Relaxed point defects in HgCa7O8 (Fm-3m)

Each is one defect in a periodic cell, named by the atoms that it adds and removes. Nearby atoms may have rearranged, and its site needn't be the most stable one. Unless it was free, the lattice is the bulk crystal's, which may come from another functional.

O in place of one Hg atom (Ca28Hg3O33, charge -1, atomic moments summing to 0.9 μB), loosely relaxed in r2SCAN:
64
Lattice="0 9.6018 0 -9.6018 0 0 0 0 9.6018" pbc="T T T"
Ca -2.365 7.15 0.007
O -4.779 7.261 0
O -7.062 9.598 0
O -1.245 9.252 0.348
Ca -9.592 2.349 2.34
O -9.598 4.803 2.348
Ca -0.009 7.255 2.344
Ca -7.237 9.6 2.348
O -4.778 9.59 2.333
O -7.189 2.397 2.391
Ca -4.791 2.385 2.384
O -2.39 2.381 2.382
Ca -7.207 4.798 2.389
Ca -2.381 4.791 2.41
O -7.203 7.2 2.393
Ca -4.806 7.193 2.395
O -2.419 7.181 2.411
Ca -2.363 9.583 2.445
O -4.791 4.789 2.46
O -9.587 0.003 2.573
Ca -9.567 0 4.81
O -9.592 2.359 4.79
Ca -7.201 2.39 4.793
Ca -2.374 2.405 4.79
O -4.784 2.459 4.793
Hg -9.58 4.799 4.793
O -7.111 4.796 4.793
Ca -4.797 4.793 4.797
O -2.475 4.792 4.8
O -4.791 7.129 4.801
O -9.597 7.244 4.793
Ca -7.207 7.201 4.794
Ca -2.38 7.181 4.799
O -7.226 9.597 4.796
Hg -4.817 9.597 4.802
O -2.341 9.594 4.796
O -0.003 0.005 7.037
Ca -2.339 0.001 7.145
O -4.783 4.799 7.133
O -7.187 2.397 7.194
Ca -4.792 2.387 7.204
O -2.391 2.397 7.194
O -9.591 4.807 7.231
Ca -7.2 4.798 7.199
Ca -2.373 4.801 7.188
O -7.189 7.201 7.196
Ca -4.79 7.208 7.207
O -2.39 7.21 7.209
Ca -9.592 7.259 7.246
Ca -9.589 2.346 7.251
Ca -7.259 9.6 7.253
O -4.767 9.6 7.263
O -2.579 0.048 9.546
Ca -7.258 2.343 9.593
O -4.767 2.328 9.595
Ca -2.339 2.452 9.59
O -0.002 2.561 9.593
Ca -9.569 4.786 9.59
O -7.228 4.801 9.595
Hg -4.818 4.791 9.596
O -2.342 4.801 9.6
O -9.589 7.022 9.593
Ca -7.236 7.251 9.595
Ca -4.863 9.597 9.596

O in place of one Hg atom (Ca28Hg3O33, charge -3, atomic moments summing to 0.9 μB), loosely relaxed in r2SCAN:
64
Lattice="0 9.6018 0 -9.6018 0 0 0 0 9.6018" pbc="T T T"
O -9.438 0.934 0.919
Ca -7.464 0.004 2.203
O -0.002 4.791 2.335
O -4.765 9.598 2.339
Ca -2.196 9.595 2.257
O -7.184 2.415 2.41
Ca -4.809 2.352 2.352
O -2.407 2.402 2.4
Ca -7.175 4.777 2.358
Ca -2.432 4.782 2.361
Ca -9.6 7.158 2.366
O -7.192 7.167 2.379
Ca -4.802 7.241 2.366
O -2.41 7.161 2.382
Ca -0.017 2.454 2.453
O -4.801 4.794 2.466
O -0.024 9.311 2.775
Hg -4.806 9.588 4.741
O -0.002 2.336 4.788
Ca -7.174 2.358 4.773
Ca -2.432 2.361 4.78
O -4.801 2.469 4.792
Hg -9.601 4.807 4.805
O -7.122 4.78 4.779
Ca -4.803 4.785 4.784
O -2.484 4.781 4.78
O -4.803 7.103 4.779
Ca -7.212 7.209 4.771
Ca -2.393 7.207 4.775
O -0.001 7.189 4.848
O -7.238 9.589 4.792
O -2.364 9.59 4.804
Ca -9.6 9.567 4.882
O -4.801 4.781 7.103
O -9.601 9.597 7.102
O -7.192 2.372 7.161
Ca -4.803 2.367 7.239
O -2.411 2.379 7.158
Ca 0.001 2.368 7.154
Ca -7.211 4.764 7.208
Ca -2.391 4.772 7.206
O 0.001 4.854 7.184
O -7.183 7.169 7.175
Ca -4.793 7.193 7.192
O -2.402 7.176 7.178
Ca -7.242 9.577 7.233
O -4.792 9.582 7.202
Ca -2.353 9.583 7.242
Ca -9.591 7.266 7.261
O -0.027 2.787 9.304
O -6.974 9.517 9.513
O -2.564 9.546 9.544
Ca -7.47 2.204 9.6
O -4.764 2.339 9.596
Ca -2.196 2.26 9.591
Hg -4.806 4.742 9.587
O -7.239 4.798 9.589
O -2.364 4.807 9.59
Ca -9.6 4.887 9.566
O -0.002 7.104 9.593
Ca -7.243 7.238 9.583
O -4.795 7.206 9.581
Ca -2.355 7.246 9.586
Ca -4.782 9.594 9.592

Ca in place of one O atom (Ca29Hg4O31, charge +2), loosely relaxed in r2SCAN:
64
Lattice="0 9.6018 0 -9.6018 0 0 0 0 9.6018" pbc="T T T"
Ca -3.841 0.006 0.012
O -4.962 2.05 0.001
Ca -7.335 6.976 -0.001
O -4.962 0 2.054
O -7.242 2.378 2.377
Ca -4.853 2.353 2.353
O -2.463 2.368 2.367
Ca -0.036 2.39 2.388
Ca -7.257 4.8 2.443
O -4.854 4.8 2.367
Ca -2.44 4.8 2.415
O -0.043 4.801 2.368
O -7.241 7.224 2.374
Ca -4.852 7.247 2.353
O -2.463 7.231 2.369
Ca -0.035 7.213 2.386
Ca -2.269 9.601 2.471
Ca -7.334 -0.001 2.618
O -0.034 0 2.59
O -7.28 -0.001 4.797
Hg -4.8 0 4.79
O -2.419 -0.001 4.801
Ca -7.257 2.446 4.799
O -4.854 2.371 4.8
Ca -2.441 2.418 4.8
O -0.043 2.367 4.798
O -7.115 4.801 4.8
Ca -4.839 4.801 4.801
O -2.574 4.8 4.798
Hg -0.073 4.8 4.798
Ca -7.257 7.156 4.799
O -4.854 7.23 4.8
Ca -2.44 7.182 4.8
O -0.042 7.233 4.798
Ca -0.064 9.601 4.799
Ca -7.336 0.002 6.973
O -0.035 9.601 7.008
Ca -2.277 9.601 7.133
O -7.24 2.375 7.223
Ca -4.851 2.351 7.247
O -2.462 2.371 7.23
Ca -0.036 2.387 7.21
Ca -7.257 4.8 7.156
O -4.854 4.801 7.233
Ca -2.44 4.801 7.181
O -0.043 4.8 7.227
O -7.24 7.229 7.227
O -2.462 7.229 7.228
Ca -0.036 7.211 7.209
Ca -4.851 7.251 7.246
O -4.953 9.601 7.552
Hg -9.05 0 9.597
Ca -2.272 2.47 9.6
Ca -7.333 2.62 9.601
O -0.033 2.592 9.6
O -7.286 4.799 9.6
Hg -4.8 4.801 9.601
O -2.417 4.8 9.599
Ca -0.066 4.8 9.598
O -0.033 7.008 9.599
Ca -2.275 7.133 9.599
O -4.956 7.55 9.601
Ca -6.143 9.592 9.585
O -1.822 9.6 9.6

Ca in place of one O atom (Ca29Hg4O31, charge +4), loosely relaxed in r2SCAN:
64
Lattice="0 9.6018 0 -9.6018 0 0 0 0 9.6018" pbc="T T T"
Ca -4.651 -0.001 0.005
O -4.848 2.283 0.009
Ca -7.155 2.552 0.018
O -7.282 4.692 0.004
Hg -4.686 4.768 0.012
O -2.321 4.826 0.003
Ca -2.365 7.19 0.003
O -4.774 7.31 0.018
Ca -6.935 6.76 0.125
Hg -0.537 0.541 0.536
O -4.85 0.006 2.289
O -9.581 4.825 2.343
O -7.18 7.236 2.343
O -7.205 2.372 2.377
Ca -4.793 2.41 2.414
O -2.365 2.368 2.372
O -4.814 4.811 2.423
Ca -2.394 4.817 2.422
Ca -9.598 7.187 2.398
Ca -4.763 7.205 2.427
O -2.391 7.223 2.403
Ca -9.58 2.532 2.537
Ca -7.198 4.767 2.466
O -9.529 9.58 2.508
Ca -2.519 9.577 2.54
Ca -7.156 0.014 2.559
O -7.281 9.6 4.699
Hg -4.685 0.009 4.774
O -9.58 2.333 4.83
O -4.812 2.422 4.813
Ca -2.392 2.417 4.822
Ca -7.197 2.462 4.775
O -7.119 4.818 4.822
Ca -4.788 4.812 4.815
O -2.477 4.798 4.804
Hg -0.035 4.785 4.791
Ca -7.207 7.173 4.759
O -4.83 7.196 4.824
Ca -2.413 7.18 4.792
O -9.586 7.252 4.768
O -2.321 9.599 4.832
Ca -0.018 9.594 4.828
Ca -6.942 0.121 6.768
Ca -0.108 7.023 7.028
O -7.18 2.34 7.238
Ca -9.597 2.392 7.191
Ca -4.765 2.422 7.207
O -2.391 2.396 7.229
Ca -7.207 4.757 7.179
O -4.829 4.821 7.201
Ca -2.412 4.786 7.185
Ca -4.762 7.217 7.22
O -2.395 7.191 7.196
O -9.516 9.564 7.172
Ca -2.364 9.598 7.197
O -4.778 0.014 7.314
O -9.585 4.761 7.254
O -7.235 7.392 7.402
Ca -8.407 8.751 8.769
O -9.527 2.51 9.583
Ca -2.523 2.536 9.583
Ca -0.018 4.823 9.6
O -9.526 7.159 9.571
O -2.499 9.587 9.593

Ca in place of one O atom (Ca29Hg4O31, charge +3, atomic moments summing to 0.5 μB), relaxed in r2SCAN:
64
Lattice="0 9.6018 0 -9.6018 0 0 0 0 9.6018" pbc="T T T"
Ca -4.67 0.013 0.017
O -2.451 0.029 0.035
O -4.84 2.302 0.017
Ca -7.196 2.492 0.021
Ca -2.471 2.499 0.012
O -7.26 4.697 0.013
Hg -4.694 4.744 0.023
O -2.336 4.831 0.009
Ca -0.014 4.829 0.004
Ca -2.357 7.21 0.011
O -4.753 7.306 0.019
Ca -6.912 6.785 0.161
Hg -0.343 0.493 0.499
O -4.842 0.014 2.308
O -7.221 2.392 2.397
Ca -4.805 2.416 2.418
O -2.39 2.404 2.408
O -9.59 4.833 2.353
O -4.816 4.821 2.446
Ca -2.403 4.827 2.423
Ca -9.598 7.202 2.396
O -7.178 7.212 2.374
Ca -4.762 7.219 2.436
O -2.394 7.231 2.405
Ca -7.197 0.017 2.499
Ca -2.471 0.009 2.504
Ca -0.007 2.525 2.529
Ca -7.202 4.768 2.468
O -0.007 9.595 2.588
O -7.26 0.007 4.703
Hg -4.695 0.019 4.748
O -2.336 0.004 4.838
O -9.591 2.344 4.837
O -4.816 2.443 4.824
Ca -2.403 2.419 4.83
Ca -7.203 2.464 4.774
O -7.124 4.818 4.823
Ca -4.793 4.815 4.819
O -2.478 4.811 4.815
Hg -0.033 4.769 4.776
O -9.594 7.244 4.755
Ca -7.197 7.18 4.771
O -4.818 7.185 4.823
Ca -2.425 7.197 4.782
Ca -0.016 9.599 4.835
Ca -6.911 0.155 6.791
Ca -0.147 6.969 6.975
O -9.543 9.568 7.12
Ca -2.358 0.005 7.213
Ca -9.599 2.389 7.207
O -7.179 2.368 7.218
Ca -4.762 2.431 7.222
O -2.395 2.399 7.234
O -9.593 4.748 7.249
Ca -7.197 4.766 7.187
O -4.818 4.819 7.191
Ca -2.425 4.776 7.202
Ca -4.759 7.212 7.217
O -2.397 7.191 7.197
O -4.753 0.014 7.311
O -7.206 7.301 7.309
Ca -8.419 8.61 8.617
O -0.01 2.582 9.6
O -9.543 7.111 9.576

Hg in place of one O atom (Ca28Hg5O31, charge +2), loosely relaxed in r2SCAN:
64
Lattice="0 9.6018 0 -9.6018 0 0 0 0 9.6018" pbc="T T T"
Hg -0.491 0.003 0.008
O -9.568 2.42 -0.001
Ca -2.424 2.455 -0.001
O -2.319 4.798 -0.001
Ca -7.119 6.921 0
Ca -2.423 7.147 0
O -9.569 7.179 0
O -2.591 9.595 0.002
O -9.579 4.8 2.336
O -4.812 9.601 2.326
Ca -9.578 2.387 2.387
O -7.175 2.382 2.379
Ca -4.778 2.405 2.403
O -2.385 2.389 2.389
O -4.796 4.799 2.428
Ca -2.368 4.799 2.422
Ca -9.578 7.212 2.388
O -7.175 7.217 2.379
Ca -4.778 7.194 2.404
O -2.385 7.209 2.39
O -9.571 9.6 2.419
Ca -7.203 4.8 2.451
Ca -2.424 9.6 2.453
Ca -7.118 9.599 2.672
O -7.308 0 4.79
Ca -0.03 -0.001 4.798
O -9.579 2.335 4.799
O -4.797 2.43 4.799
Ca -2.368 2.422 4.8
Ca -7.204 2.452 4.797
O -7.1 4.8 4.799
Ca -4.771 4.8 4.799
O -2.463 4.799 4.801
Hg -0.014 4.8 4.8
Ca -7.203 7.149 4.797
O -4.796 7.169 4.8
Ca -2.368 7.178 4.801
O -9.579 7.266 4.799
Hg -4.702 9.601 4.793
O -2.32 9.6 4.803
Ca -7.11 0.001 6.907
Ca -2.423 0 7.147
Ca -7.203 4.8 7.149
O -9.566 0 7.185
Ca -9.576 2.386 7.213
O -7.174 2.381 7.217
Ca -4.778 2.406 7.195
O -2.385 2.39 7.211
O -4.797 4.801 7.17
Ca -2.368 4.8 7.179
Ca -9.576 7.216 7.213
O -7.175 7.221 7.218
Ca -4.779 7.195 7.195
O -2.385 7.211 7.211
O -4.809 -0.001 7.269
O -9.579 4.8 7.262
Hg -7.565 0.004 9.582
Ca -4.7 0.001 9.597
O -4.809 2.326 9.6
Ca -7.115 2.684 9.6
O -7.305 4.802 9.601
Hg -4.704 4.803 9.599
Ca -0.03 4.802 9.6
O -4.812 7.274 9.6

Hg in place of one O atom (Ca28Hg5O31, charge -2), loosely relaxed in r2SCAN:
64
Lattice="0 9.6018 0 -9.6018 0 0 0 0 9.6018" pbc="T T T"
Ca -4.759 0.003 0
O -2.508 0.022 0.017
O -7.221 4.751 0.008
O -9.586 7.142 0.016
O -4.767 7.252 0.018
Ca -2.346 7.252 0.002
Hg -9.382 0.236 0.229
O -0.071 4.791 2.124
O -4.849 0 2.345
Hg -7.327 2.272 2.282
Ca -4.6 2.416 2.408
O -2.464 2.395 2.396
Ca -0.334 2.449 2.431
Ca -2.398 4.851 2.407
O -7.2 7.132 2.402
Ca -4.766 7.181 2.406
O -2.431 7.187 2.415
Ca -0.071 7.156 2.437
Ca -7.255 9.249 2.381
Ca -2.388 9.544 2.416
O -4.816 4.793 2.454
Ca -7.26 4.997 2.469
O -0.116 9.441 2.683
O -7.218 0.013 4.745
Hg -9.514 4.71 4.71
O -0.063 2.127 4.793
Ca -2.393 2.413 4.846
O -4.816 2.456 4.79
Ca -4.766 4.811 4.806
O -2.57 4.807 4.797
O -4.788 7.16 4.8
Ca -2.354 7.182 4.832
Hg -4.803 9.598 4.81
O -2.417 9.6 4.831
O -6.918 4.85 4.855
Ca -7.23 7.16 4.857
O -9.592 7.342 4.871
Ca -0.01 9.558 4.86
Ca -7.262 2.472 5
O -9.588 0.017 7.14
O -7.202 2.398 7.137
O -4.767 0.021 7.246
Ca -2.348 0.003 7.246
Ca -4.764 2.407 7.175
O -2.43 2.419 7.187
Ca -0.069 2.436 7.163
O -4.791 4.804 7.156
Ca -2.353 4.834 7.176
Ca -7.228 4.86 7.16
O -7.175 7.194 7.193
Ca -4.769 7.214 7.209
O -2.398 7.216 7.217
Ca 0.001 7.234 7.23
Ca -7.204 9.549 7.195
O -9.588 4.871 7.337
Ca -7.248 2.393 9.254
Ca -2.392 2.421 9.542
O -0.121 2.692 9.461
Ca -7.202 7.189 9.549
O -6.91 9.455 9.467
O -4.846 2.343 9.594
Hg -4.799 4.813 9.594
O -2.414 4.837 9.597
Ca -0.01 4.866 9.554

Hg in place of one O atom (Ca28Hg5O31, charge -4), loosely relaxed in r2SCAN:
64
Lattice="0 9.6018 0 -9.6018 0 0 0 0 9.6018" pbc="T T T"
O -4.841 2.351 0.005
O -7.254 4.763 0.005
Hg -9.374 0.226 0.256
O -0.158 4.867 2.109
O -4.755 9.444 2.103
Hg -7.329 2.295 2.374
Ca -4.623 2.363 2.445
O -2.475 2.393 2.394
O -4.833 4.773 2.432
Ca -2.416 4.851 2.393
Ca -7.246 4.989 2.449
O -7.212 7.137 2.392
Ca -4.752 7.181 2.392
O -2.432 7.173 2.386
Ca -0.075 7.177 2.419
Ca -7.164 9.275 2.449
Ca -2.445 9.525 2.425
Ca -0.338 2.402 2.459
O -0.177 9.456 2.678
Hg -4.974 0.17 4.631
Hg -9.425 4.606 4.623
O -2.492 4.819 4.785
Ca -4.74 4.866 4.807
O -4.778 7.11 4.783
Ca -2.396 7.201 4.815
O -0.034 7.24 4.841
O -0.147 2.112 4.866
Ca -2.442 2.367 4.868
O -4.736 2.698 4.915
O -6.909 4.889 4.911
Ca -7.232 7.176 4.865
O -7.488 9.485 4.859
Ca -0.083 9.52 4.87
O -2.359 9.558 4.85
Ca -7.177 2.408 5.037
O -7.207 2.4 7.186
Ca -4.749 2.393 7.181
O -2.428 2.411 7.205
Ca -0.071 2.387 7.172
O -4.785 4.821 7.182
Ca -2.357 4.825 7.155
Ca -7.215 4.856 7.174
O -7.192 7.18 7.204
Ca -4.778 7.248 7.153
O -2.406 7.196 7.206
Ca -0.017 7.216 7.203
Ca -7.217 9.534 7.173
Ca -2.385 9.585 7.206
O -0.019 9.581 7.171
O -4.757 0.01 7.285
O -9.596 4.845 7.284
Ca -7.239 2.363 9.329
O -6.919 9.452 9.447
Ca -2.403 2.393 9.543
O -0.155 2.681 9.451
Ca -0.016 4.851 9.54
Ca -7.211 7.202 9.542
Ca -4.75 9.587 9.535
O -2.478 0.009 9.585
Hg -4.805 4.801 9.582
O -2.399 4.823 9.574
O -9.594 7.125 9.579
O -4.78 7.205 9.572
Ca -2.355 7.247 9.578

Hg in place of one O atom (Ca28Hg5O31, charge +1, atomic moments summing to 0.8 μB), loosely relaxed in r2SCAN:
64
Lattice="0 9.6018 0 -9.6018 0 0 0 0 9.6018" pbc="T T T"
O -9.547 2.534 -0.001
O -2.332 4.797 0
Ca -7.129 6.943 0
O -9.561 7.061 -0.001
Ca -2.418 7.146 -0.001
O -2.684 9.597 0.003
Hg -0.594 9.586 0.025
O -4.809 9.601 2.34
Ca -9.571 2.371 2.371
O -7.164 2.39 2.383
Ca -4.771 2.407 2.405
O -2.382 2.39 2.392
O -9.574 4.8 2.359
Ca -7.199 4.803 2.447
O -4.787 4.799 2.442
Ca -2.358 4.798 2.421
Ca -9.574 7.228 2.372
O -7.167 7.213 2.385
Ca -4.772 7.192 2.405
O -2.384 7.207 2.392
O -9.563 9.601 2.539
Ca -2.42 9.6 2.455
Ca -7.129 9.599 2.652
O -7.267 0 4.786
O -9.573 2.355 4.8
Ca -7.199 2.45 4.795
O -4.785 2.444 4.798
Ca -2.357 2.42 4.802
O -7.086 4.801 4.798
Ca -4.768 4.799 4.8
O -2.468 4.799 4.801
Hg -0.004 4.798 4.801
O -9.574 7.243 4.8
Ca -7.2 7.152 4.796
O -4.787 7.155 4.798
Ca -2.359 7.178 4.802
Hg -4.712 9.601 4.792
O -2.332 9.6 4.804
Ca -0.02 9.6 4.802
Ca -7.108 0 6.916
O -9.542 9.6 7.071
O -4.797 -0.001 7.249
Ca -9.566 2.366 7.232
O -7.159 2.39 7.209
Ca -4.768 2.408 7.191
O -2.379 2.39 7.21
O -9.572 4.799 7.241
Ca -7.198 4.802 7.151
O -4.785 4.8 7.157
Ca -2.357 4.799 7.181
Ca -9.569 7.231 7.229
O -7.163 7.215 7.21
Ca -4.77 7.193 7.192
O -2.381 7.207 7.209
Ca -2.408 9.6 7.152
Hg -7.711 0.017 9.575
Ca -4.788 0.002 9.595
O -4.8 2.345 9.6
Ca -2.411 2.45 9.601
Ca -7.115 2.678 9.6
O -7.264 4.809 9.6
Hg -4.713 4.805 9.6
Ca -0.019 4.799 9.6
O -4.808 7.259 9.6

Hg in place of one O atom (Ca28Hg5O31, charge -3, atomic moments summing to 0.6 μB), loosely relaxed in r2SCAN:
64
Lattice="0 9.6018 0 -9.6018 0 0 0 0 9.6018" pbc="T T T"
O -2.5 0.007 0.004
O -4.776 7.223 -0.001
Hg -9.377 0.253 0.25
O -0.154 4.846 2.115
Hg -7.338 2.286 2.313
O -4.796 9.524 2.252
Ca -4.622 2.364 2.427
O -2.48 2.387 2.393
O -4.841 4.773 2.441
Ca -2.43 4.844 2.389
O -7.211 7.138 2.397
Ca -4.768 7.173 2.4
O -2.44 7.179 2.403
Ca -0.075 7.166 2.418
Ca -7.214 9.272 2.411
Ca -2.401 9.535 2.415
Ca -0.346 2.458 2.453
Ca -7.259 4.997 2.452
O -0.137 9.441 2.683
Hg -9.47 4.663 4.659
Hg -4.863 0.025 4.762
O -0.112 2.122 4.827
O -4.794 2.54 4.828
Ca -4.758 4.81 4.803
O -2.53 4.799 4.792
O -4.781 7.099 4.791
Ca -2.372 7.18 4.821
O -7.344 9.562 4.79
O -2.374 9.573 4.841
Ca -2.421 2.379 4.851
O -6.919 4.859 4.878
Ca -7.229 7.159 4.852
O -0.01 7.282 4.859
Ca -0.039 9.536 4.863
Ca -7.234 2.434 5.005
O 0.001 9.597 7.148
O -7.212 2.393 7.151
Ca -4.768 2.389 7.176
O -2.44 2.409 7.188
Ca -0.073 2.41 7.162
Ca -7.226 4.85 7.161
O -4.791 4.8 7.161
Ca -2.36 4.823 7.168
O -7.186 7.186 7.19
Ca -4.778 7.22 7.187
O -2.407 7.204 7.21
Ca -0.01 7.227 7.221
Ca -7.213 9.543 7.191
Ca -2.362 9.594 7.234
O -4.76 0.012 7.288
O -9.599 4.863 7.294
Ca -7.241 2.383 9.285
O -0.163 2.696 9.43
Ca -2.407 2.404 9.544
Ca -0.021 4.859 9.542
Ca -7.215 7.195 9.546
O -6.915 9.445 9.457
O -4.847 2.343 9.59
O -7.244 4.764 9.595
Hg -4.811 4.801 9.585
O -2.422 4.83 9.579
O -9.595 7.134 9.594
Ca -2.352 7.246 9.593
Ca -4.759 9.588 9.585

One Ca vacancy (Ca55Hg8O64, charge -2), relaxed in r2SCAN:
127
Lattice="-9.6018 0 9.6018 0 9.6018 9.6018 -9.6018 9.6018 0" pbc="T T T"
Hg 0 0 0
Hg -4.801 4.801 0.024
O -2.401 2.401 2.402
O -7.2 7.2 2.401
O -4.8 4.8 2.46
O -9.601 9.601 2.454
Hg -4.801 0.024 4.801
O -4.8 2.459 4.8
Hg -9.577 4.801 4.801
O -7.142 4.801 4.802
Ca -4.801 4.801 4.801
O -2.459 4.8 4.8
Hg -0.024 4.801 4.802
O -4.801 7.142 4.801
Ca -7.214 7.214 4.801
O -9.59 7.289 4.8
O -11.914 9.613 4.801
Ca -9.602 9.601 4.801
O -7.289 9.59 4.801
Hg -4.801 9.578 4.801
O -9.613 11.914 4.802
Ca -11.99 11.99 4.801
O -4.801 4.801 7.143
O -9.602 9.602 7.149
O -7.2 2.401 7.2
Ca -7.214 4.801 7.214
O -12.005 7.198 7.199
Ca -9.609 7.194 7.194
O -7.2 7.201 7.201
Ca -4.801 7.214 7.214
O -2.401 7.2 7.201
Ca -12.01 9.594 7.194
Ca -7.194 9.61 7.194
Ca -14.402 11.99 7.214
O -12.003 12.004 7.201
Ca -9.594 12.009 7.194
O -7.198 12.005 7.199
Ca -11.99 14.402 7.214
O -9.59 4.8 7.289
O -14.402 9.613 7.29
O -4.8 9.59 7.289
O -9.612 14.402 7.29
O -9.601 2.453 9.601
O -11.915 4.801 9.614
Ca -9.602 4.801 9.602
O -7.288 4.8 9.59
Hg -4.8 4.8 9.578
O -9.602 7.148 9.602
Ca -12.01 7.194 9.595
Ca -7.193 7.193 9.61
O -14.402 7.289 9.613
O -4.8 7.289 9.59
O -16.75 9.602 9.603
Ca -14.403 9.601 9.602
O -12.055 9.601 9.601
Hg -9.602 9.601 9.602
O -7.148 9.602 9.603
Ca -4.801 9.601 9.602
O -2.453 9.601 9.601
O -14.403 11.914 9.591
O -4.801 11.914 9.614
Ca -16.795 12.01 9.61
Ca -12.01 12.01 9.61
Ca -7.194 12.009 9.594
O -9.601 12.055 9.602
O -11.913 14.403 9.591
Ca -9.602 14.403 9.602
O -7.29 14.402 9.613
Ca -12.009 16.795 9.611
O -9.602 16.75 9.602
O -9.613 4.801 11.915
O -14.403 9.591 11.915
O -4.801 9.613 11.915
O -14.402 14.403 11.868
O -9.591 14.403 11.914
Ca -11.989 4.801 11.99
Ca -14.403 7.214 11.99
O -12.004 7.201 12.004
Ca -9.594 7.194 12.01
O -7.199 7.198 12.005
Ca -16.795 9.61 12.01
Ca -12.009 9.609 12.01
Ca -7.193 9.594 12.01
Ca -19.196 12.01 12.01
O -16.8 12.005 12.006
Ca -14.403 12.045 12.046
O -12.005 12.005 12.006
Ca -9.61 12.01 12.01
O -7.201 12.003 12.004
Ca -4.801 11.99 11.99
Ca -16.759 14.402 12.046
Ca -12.045 14.403 12.045
Ca -7.213 14.402 11.99
Ca -14.403 16.76 12.045
O -12.006 16.8 12.006
Ca -9.61 16.795 12.01
Ca -12.009 19.196 12.01
O -9.601 9.601 12.055
Ca -11.989 7.214 14.404
O -9.612 7.289 14.402
O -11.914 9.591 14.403
Ca -9.602 9.601 14.403
O -7.289 9.613 14.402
O -14.403 11.868 14.403
O -9.591 11.914 14.403
Ca -16.76 12.045 14.403
Ca -12.045 12.045 14.403
Ca -7.214 11.99 14.403
O -16.937 14.402 14.403
O -11.868 14.403 14.403
Ca -16.759 16.759 14.403
Ca -12.045 16.76 14.404
O -14.402 16.937 14.403
Ca -12.01 9.61 16.795
O -9.602 9.602 16.751
Ca -14.402 12.045 16.76
O -12.005 12.005 16.801
Ca -9.609 12.01 16.796
Ca -16.76 14.402 16.761
Ca -12.046 14.403 16.76
Ca -19.195 16.795 16.796
O -16.8 16.8 16.8
Ca -14.402 16.76 16.76
Ca -16.795 19.196 16.796
O -14.403 14.402 16.938
Ca -12.01 12.01 19.196
Ca -16.795 16.795 19.196

One Hg vacancy (Ca56Hg7O64, charge -2), relaxed in r2SCAN:
127
Lattice="-9.6018 0 9.6018 0 9.6018 9.6018 -9.6018 9.6018 0" pbc="T T T"
Ca -2.336 2.336 0
Hg -4.801 4.801 0
Ca -7.266 7.266 0
Ca -2.336 0 2.336
Ca 0 2.336 2.336
Ca -9.602 7.266 2.336
Ca -7.266 9.602 2.335
Ca -4.791 2.395 2.395
O -2.403 2.403 2.402
Ca -7.207 4.811 2.395
Ca -2.395 4.791 2.395
O -7.199 7.199 2.402
Ca -4.811 7.207 2.395
O -4.8 4.801 2.471
O -9.602 9.602 2.566
Hg -4.801 0 4.801
Ca -7.207 2.395 4.811
Ca -2.395 2.395 4.791
O -4.8 2.471 4.8
Hg -9.602 4.801 4.801
O -7.13 4.802 4.801
Ca -4.801 4.801 4.801
O -2.471 4.801 4.8
Hg 0 4.801 4.801
O -4.801 7.13 4.801
Ca -11.997 7.207 4.791
Ca -7.207 7.207 4.791
Ca -2.395 7.207 4.811
O -9.601 7.252 4.809
O -11.952 9.602 4.81
Ca -9.602 9.602 4.801
O -7.251 9.601 4.809
Hg -4.801 9.602 4.801
O -9.602 11.952 4.81
Ca -7.207 11.997 4.791
O -4.801 4.801 7.13
O -9.603 9.603 7.149
O -7.199 2.403 7.199
Ca -4.811 2.395 7.207
Ca -11.997 4.791 7.207
Ca -7.207 4.791 7.207
Ca -2.395 4.811 7.207
Ca -14.413 7.207 7.207
O -12.002 7.201 7.201
Ca -9.602 7.197 7.196
O -7.202 7.202 7.202
Ca -4.792 7.207 7.207
O -2.403 7.199 7.199
Ca -12.007 9.602 7.197
Ca -7.197 9.602 7.197
O -12.003 12.003 7.201
Ca -9.602 12.007 7.197
O -7.202 12.002 7.201
Ca -4.791 11.997 7.207
Ca -7.207 14.413 7.207
Ca -7.265 0 7.265
Ca -9.602 2.336 7.266
O -9.601 4.81 7.251
Ca 0 7.266 7.266
O -14.393 9.602 7.251
O -4.809 9.601 7.251
Ca -2.335 9.602 7.266
O -9.601 14.394 7.251
Ca -7.266 2.336 9.602
O -9.602 2.566 9.602
O -11.952 4.811 9.602
Ca -9.602 4.801 9.602
O -7.251 4.81 9.601
Hg -4.801 4.801 9.602
O -9.602 7.149 9.602
Ca -12.007 7.197 9.602
Ca -7.197 7.197 9.602
O -14.393 7.252 9.601
O -4.809 7.252 9.601
Ca -2.336 7.266 9.602
O -16.638 9.602 9.601
Ca -14.403 9.602 9.602
O -12.055 9.602 9.601
Hg -9.602 9.602 9.602
O -7.149 9.602 9.603
Ca -4.802 9.602 9.601
O -2.566 9.602 9.602
O -14.394 11.953 9.603
Ca -12.007 12.007 9.601
Ca -7.197 12.007 9.602
O -4.81 11.952 9.602
O -9.602 12.055 9.601
O -11.953 14.395 9.602
Ca -9.602 14.402 9.602
O -7.252 14.394 9.601
O -9.602 16.638 9.601
O -9.602 4.811 11.952
Ca -7.207 4.791 11.997
O -12.002 7.202 12.002
Ca -9.602 7.197 12.007
O -7.201 7.201 12.002
Ca -4.791 7.207 11.997
O -14.395 9.603 11.953
Ca -12.007 9.602 12.007
Ca -7.197 9.602 12.007
O -4.811 9.602 11.952
O -16.801 12.005 12.005
Ca -14.413 11.997 11.997
O -12.002 12.002 12.002
Ca -9.602 12.007 12.007
O -7.202 12.002 12.002
Ca -11.997 14.413 11.997
O -9.603 14.395 11.953
O -12.005 16.801 12.005
O -9.601 9.601 12.054
O -14.402 14.403 12.073
Ca -7.207 7.207 14.413
O -9.602 7.252 14.393
O -11.953 9.603 14.394
Ca -9.602 9.602 14.402
O -7.252 9.602 14.393
Ca -11.997 11.997 14.412
O -9.603 11.953 14.394
O -14.402 12.073 14.402
O -16.733 14.403 14.403
Ca -14.403 14.403 14.403
O -12.073 14.403 14.402
O -14.403 16.732 14.403
O -9.601 9.602 16.638
O -14.403 14.403 16.733
O -12.005 12.005 16.801
O -16.802 16.801 16.801
